Relaxed crystal structures

Mg2CdTeSe2 (P3m1), relaxed in r2SCAN+rVV10:
{"group": "P3m1", "cell": {"a": 4.336, "c": 10.647}, "sites": [["Cd", "1a", 0, 0, 0], ["Se", "1a", 0, 0, 0.2479], ["Mg", "1b", "1/3", "2/3", 0.3163], ["Se", "1b", "1/3", "2/3", 0.5583], ["Mg", "1c", "2/3", "1/3", 0.6285], ["Te", "1c", "2/3", "1/3", 0.8902]]}
